Relaxed structures: Na2HfI6

In Na2HfI6, every Na atom was replaced by Li, K, Rb or Ag. Each began in the structure of Na2HfI6, and the atoms and the lattice relaxed within its symmetry.

Na2HfI6 (R-3), relaxed in r2SCAN+D3(BJ) (our DFT code):
{"group": "R-3", "cell": {"a": 7.61, "c": 20.312}, "sites": [["Hf", "3a", 0, 0, 0], ["I", "18f", 0.0122, 0.7035, 0.0834], ["Na", "6c", 0, 0, 0.3276]]}

Na2HfI6 (R-3), relaxed in rVV10 (our DFT code):
{"group": "R-3", "cell": {"a": 7.634, "c": 20.023}, "sites": [["Hf", "3a", 0, 0, 0], ["I", "18f", 0.0157, 0.7032, 0.0858], ["Na", "6c", 0, 0, 0.3256]]}

Na2HfI6 (R-3), relaxed in vdW-DF (SIESTA):
{"group": "R-3", "cell": {"a": 7.849, "c": 21.191}, "sites": [["Hf", "3a", 0, 0, 0], ["I", "18f", 0.0089, 0.3037, 0.081], ["Na", "6c", 0, 0, 0.3292]]}

Li2HfI6 (R-3), relaxed in rVV10 (our DFT code):
{"group": "R-3", "cell": {"a": 7.235, "c": 20.212}, "sites": [["Hf", "3a", 0, 0, 0], ["I", "18f", 0.0022, 0.6776, 0.0834], ["Li", "6c", 0, 0, 0.3325]]}

Li2HfI6 (R-3), relaxed in vdW-DF (SIESTA):
{"group": "R-3", "cell": {"a": 7.432, "c": 21.346}, "sites": [["Hf", "3a", 0, 0, 0], ["I", "18f", 0.0015, 0.3178, 0.0793], ["Li", "6c", 0, 0, 0.3328]]}

K2HfI6 (R-3), unstable to distortion according to a learned potential, relaxed in rVV10 (our DFT code):
{"group": "R-3", "cell": {"a": 8.118, "c": 19.299}, "sites": [["Hf", "3a", 0, 0, 0], ["I", "18f", 0.0085, 0.5769, 0.7522], ["K", "6c", 0, 0, 0.2692]]}

K2HfI6 (R-3), unstable to distortion according to a learned potential, relaxed in HSE06+D3 (VASP):
{"group": "R-3", "cell": {"a": 8.226, "c": 19.645}, "sites": [["Hf", "3a", 0, 0, 0], ["I", "18f", 0.018, 0.5805, 0.7498], ["K", "6c", 0, 0, 0.2684]]}

K2HfI6 (R-3), unstable to distortion according to a learned potential, relaxed in vdW-DF (SIESTA):
{"group": "R-3", "cell": {"a": 8.399, "c": 19.999}, "sites": [["Hf", "3a", 0, 0, 0], ["I", "18f", 0.0176, 0.5796, 0.7497], ["K", "6c", 0, 0, 0.265]]}

Rb2HfI6 (R-3), relaxed in r2SCAN+D3(BJ) (our DFT code):
{"group": "R-3", "cell": {"a": 8.195, "c": 19.651}, "sites": [["Hf", "3a", 0, 0, 0], ["I", "18f", 0.009, 0.5495, 0.7497], ["Rb", "6c", 0, 0, 0.2523]]}

Rb2HfI6 (R-3), relaxed in rVV10 (our DFT code):
{"group": "R-3", "cell": {"a": 8.167, "c": 19.579}, "sites": [["Hf", "3a", 0, 0, 0], ["I", "18f", 0.0044, 0.5493, 0.7508], ["Rb", "6c", 0, 0, 0.2529]]}

Rb2HfI6 (R-3), relaxed in HSE06+D3 (VASP):
{"group": "R-3", "cell": {"a": 8.317, "c": 19.911}, "sites": [["Hf", "3a", 0, 0, 0], ["I", "18f", 0.0159, 0.5569, 0.7486], ["Rb", "6c", 0, 0, 0.2527]]}

Rb2HfI6 (R-3), relaxed in vdW-DF (SIESTA):
{"group": "R-3", "cell": {"a": 8.46, "c": 20.355}, "sites": [["Hf", "3a", 0, 0, 0], ["I", "18f", 0.0137, 0.55, 0.7484], ["Rb", "6c", 0, 0, 0.2522]]}

Ag2HfI6 (R-3), relaxed in rVV10 (our DFT code):
{"group": "R-3", "cell": {"a": 7.418, "c": 20.051}, "sites": [["Ag", "6c", 0, 0, 0.3243], ["Hf", "3a", 0, 0, 0], ["I", "18f", 0.0109, 0.6915, 0.0856]]}

Ag2HfI6 (R-3), relaxed in vdW-DF (SIESTA):
{"group": "R-3", "cell": {"a": 7.659, "c": 21.187}, "sites": [["Ag", "6c", 0, 0, 0.3293], ["Hf", "3a", 0, 0, 0], ["I", "18f", 0.0061, 0.3094, 0.0813]]}

Ag2HfI6 (R-3), held on the lattice of Na2HfI6, relaxed in r2SCAN+D3(BJ) (our DFT code):
{"group": "R-3", "cell": {"a": 7.608, "c": 20.303}, "sites": [["Ag", "6c", 0, 0, 0.3281], ["Hf", "3a", 0, 0, 0], ["I", "18f", 0.0053, 0.6927, 0.0808]]}

Ag2HfI6 (R-3), held on the lattice of Na2HfI6, relaxed in rVV10 (our DFT code):
{"group": "R-3", "cell": {"a": 7.634, "c": 20.022}, "sites": [["Ag", "6c", 0, 0, 0.3269], ["Hf", "3a", 0, 0, 0], ["I", "18f", 0.0072, 0.6926, 0.0837]]}

Ag2HfI6 (R-3), held on the lattice of Na2HfI6, relaxed in vdW-DF (SIESTA):
{"group": "R-3", "cell": {"a": 7.851, "c": 21.173}, "sites": [["Ag", "6c", 0, 0, 0.3297], ["Hf", "3a", 0, 0, 0], ["I", "18f", 0.0041, 0.305, 0.0799]]}
